Relaxed point defects in Nb8NiSi2Be (P422)

Each is one defect in a periodic cell, named by the atoms that it adds and removes. Nearby atoms may have rearranged, and its site needn't be the most stable one. Unless it was free, the lattice is the bulk crystal's, which may come from another functional.

One Nb vacancy (Be4Nb31Ni4Si8), relaxed in r2SCAN:
47
Lattice="0 0 9.978 -6.1626 -6.1626 -4.989 6.1626 -6.1626 4.989" pbc="T T T"
Si -3.068 -9.252 -2.481
Nb -4.047 -7.151 -1.205
Nb -2.039 -5.187 -1.188
Be -3.058 -9.243 0.008
Be -3.052 -3.11 0.005
Nb -0.901 -10.124 1.242
Nb -2.095 -7.159 1.201
Nb -4.046 -5.162 1.232
Nb -0.983 -4.112 1.232
Nb 0.988 -2.122 1.226
Ni 1.194 -8.204 1.269
Si 3.04 -9.246 2.494
Si -6.152 -6.164 2.511
Si 0.024 -6.248 2.511
Nb 0.982 -10.222 3.799
Nb -1.021 -8.318 3.793
Nb -4.049 -7.164 3.797
Nb 2.131 -7.172 3.805
Nb 4.058 -5.175 3.801
Nb -2.119 -5.145 3.792
Nb 1 -4.067 3.781
Nb -1.006 -2.107 3.81
Ni -0.005 -6.162 4.973
Ni 6.151 -6.156 5.013
Ni -0.001 0 5.001
Nb -0.993 -10.218 6.211
Nb 1.023 -8.277 6.171
Nb -2.121 -7.188 6.167
Nb 4.045 -7.16 6.199
Nb -4.041 -5.194 6.206
Nb 2.114 -5.163 6.184
Nb -1.042 -4.024 6.185
Nb 0.993 -2.117 6.198
Si -0.019 -6.159 7.39
Si 3.07 -9.211 7.516
Si 6.159 -6.161 7.483
Si 3.072 -3.095 7.482
Nb 0.964 -10.215 8.778
Nb -0.974 -8.23 8.788
Nb 1.982 -7.109 8.819
Nb 4.034 -5.198 8.754
Nb 0.975 -4.123 8.781
Nb -0.995 -2.124 8.764
Be 3.023 -9.197 10.016
Be 3.06 -3.12 9.981
Nb 4.066 -7.137 11.218
Nb 2.075 -5.201 11.194

One Ni vacancy (Be4Nb32Ni3Si8), relaxed in r2SCAN:
47
Lattice="0 0 9.978 -6.1626 -6.1626 -4.989 6.1626 -6.1626 4.989" pbc="T T T"
Nb -4.037 -7.174 -1.189
Nb -2.116 -5.168 -1.204
Ni 0 -6.163 0
Be -3.057 -3.057 0
Nb -0.982 -10.265 1.21
Nb 0.985 -8.277 1.214
Nb -2.116 -7.158 1.204
Nb -4.037 -5.151 1.189
Nb -0.985 -4.048 1.214
Nb 0.982 -2.06 1.21
Si -3.078 -9.24 2.494
Si 0 -6.163 2.494
Si 3.078 -3.085 2.494
Si 0 0 2.571
Nb 1.012 -10.199 3.8
Nb -0.995 -8.278 3.785
Nb -4.103 -7.144 3.779
Nb 2.115 -7.148 3.775
Nb -2.115 -5.177 3.775
Nb 4.103 -5.181 3.779
Nb 0.995 -4.047 3.785
Nb -1.012 -2.126 3.8
Ni 0 -6.163 4.989
Be -3.106 -3.106 4.989
Be 3.106 -3.106 4.989
Ni 0 0 4.989
Nb -1.012 -10.199 6.178
Nb 0.995 -8.278 6.193
Nb -2.115 -7.148 6.203
Nb 4.103 -7.144 6.199
Nb -4.103 -5.181 6.199
Nb 2.115 -5.177 6.203
Nb -0.995 -4.047 6.193
Nb 1.012 -2.126 6.178
Si 0 0 7.407
Si 3.078 -9.24 7.483
Si 0 -6.163 7.483
Si -3.078 -3.085 7.483
Nb 0.982 -10.265 8.768
Nb -0.985 -8.277 8.764
Nb 2.116 -7.158 8.774
Nb 4.037 -5.151 8.789
Nb 0.985 -4.048 8.764
Nb -0.982 -2.06 8.768
Be 3.057 -3.057 9.978
Nb 4.037 -7.174 11.167
Nb 2.116 -5.168 11.182

One Be vacancy (Be3Nb32Ni4Si8), relaxed in r2SCAN:
47
Lattice="0 0 9.978 -6.1626 -6.1626 -4.989 6.1626 -6.1626 4.989" pbc="T T T"
Si -3.081 -3.081 -2.379
Nb -4.059 -7.163 -1.202
Nb -2.097 -5.192 -1.188
Be -3.081 -3.081 0
Nb -0.984 -10.2 1.212
Nb 1.055 -8.3 1.211
Nb -2.104 -7.163 1.202
Nb -4.065 -5.192 1.188
Nb -0.97 -4.065 1.188
Nb 1 -2.104 1.202
Si -3.081 -3.081 2.379
Si -0.004 -6.167 2.494
Si 3.081 -3.081 2.494
Si 0.004 -0.004 2.494
Nb 0.97 -10.228 3.801
Nb -1 -8.267 3.787
Nb -4.038 -7.147 3.777
Nb 2.097 -7.133 3.801
Nb 4.059 -5.162 3.787
Nb -2.138 -5.108 3.778
Nb 0.984 -4.038 3.777
Nb -1.055 -2.138 3.778
Ni -6.135 -6.135 4.989
Ni -0.028 -6.135 4.989
Be 3.081 -3.081 4.989
Ni -0.028 -0.028 4.989
Nb -1 -10.221 6.191
Nb 0.97 -8.26 6.177
Nb -2.125 -7.147 6.201
Nb 4.065 -7.133 6.177
Nb 2.104 -5.162 6.191
Nb -4.025 -5.108 6.2
Nb -1.055 -4.025 6.2
Nb 0.984 -2.125 6.201
Si 0.004 -6.159 7.483
Si 3.081 -3.081 7.483
Nb 1.055 -10.188 8.767
Nb -0.984 -8.288 8.766
Nb 2.138 -7.217 8.767
Nb 4.038 -5.178 8.766
Nb 1 -4.059 8.776
Nb -0.97 -2.097 8.79
Ni 0.028 -6.191 9.978
Be 3.081 -3.081 9.978
Nb 4.025 -7.217 11.189
Nb 2.125 -5.178 11.19
Si 6.159 -6.159 12.472

One Si vacancy (Be4Nb32Ni4Si7), relaxed in r2SCAN:
47
Lattice="0 0 9.978 -6.1626 -6.1626 -4.989 6.1626 -6.1626 4.989" pbc="T T T"
Si -6.112 -6.112 -2.494
Nb -4.027 -7.14 -1.192
Nb -2.169 -5.063 -1.211
Ni -0.008 -6.171 0
Be -3.081 -3.081 0.155
Nb -0.978 -10.19 1.192
Nb 1.1 -8.331 1.211
Nb -2.1 -7.158 1.209
Nb -4.077 -5.187 1.232
Nb -0.976 -4.077 1.232
Nb 0.996 -2.1 1.209
Si 0.05 -6.213 2.494
Si -3.081 -3.081 2.494
Si 3.081 -3.081 2.494
Nb 1.1 -10.156 3.778
Nb -0.978 -8.298 3.797
Nb 2.169 -7.263 3.778
Nb -4.062 -7.158 3.78
Nb -2.086 -5.187 3.757
Nb 4.027 -5.185 3.797
Nb 0.996 -4.062 3.78
Nb -0.976 -2.086 3.757
Be -3.081 -3.081 4.834
Ni 0.008 -6.154 4.989
Be 3.081 -3.081 4.989
Nb -0.996 -10.225 6.198
Nb 0.976 -8.248 6.221
Nb -2.135 -7.14 6.181
Nb 4.077 -7.138 6.221
Nb 2.1 -5.167 6.198
Nb -3.994 -5.063 6.2
Nb -1.1 -3.994 6.2
Nb 0.978 -2.135 6.181
Si -0.05 -6.112 7.483
Si 3.081 -3.081 7.483
Si -0.05 -0.05 7.483
Nb 0.976 -10.239 8.746
Nb 2.086 -7.138 8.746
Nb -0.996 -8.263 8.769
Nb 4.062 -5.167 8.769
Nb 0.978 -4.027 8.786
Nb -1.1 -2.169 8.767
Ni 6.154 -6.154 9.978
Be 3.081 -3.081 9.978
Ni 0.008 -0.008 9.978
Nb 3.994 -7.263 11.189
Nb 2.135 -5.185 11.17
